Relaxed crystal structures

Ba5Bi2O2 (Ima2), relaxed in r2SCAN+rVV10:
{"group": "Ima2", "cell": {"a": 22.225, "b": 7.595, "c": 7.548}, "sites": [["Bi", "8c", 0.1129, 0.0011, 0.492], ["O", "4a", 0, 0, 0.0013], ["O", "4b", 0.25, 0.9299, 0.9755], ["Ba", "8c", 0.9959, 0.2527, 0.2478], ["Ba", "8c", 0.1433, 0.0322, 0.0161], ["Ba", "4b", 0.25, 0.8581, 0.6438]]}

Bi2GeTe4 (R-3m), relaxed in vdW-DF3-opt2:
{"group": "R-3m", "cell": {"a": 4.358, "c": 41.253}, "sites": [["Bi", "6c", 0, 0, 0.4241], ["Ge", "3a", 0, 0, 0], ["Te", "6c", 0, 0, 0.1335], ["Te", "6c", 0, 0, 0.2932]]}

BiAlTeO6 (P-31c), relaxed in r2SCAN+rVV10:
{"group": "P-31c", "cell": {"a": 5.069, "c": 9.983}, "sites": [["Bi", "2b", 0, 0, 0], ["Al", "2c", "1/3", "2/3", 0.25], ["Te", "2d", "2/3", "1/3", 0.25], ["O", "12i", 0.0027, 0.3754, 0.1441]]}
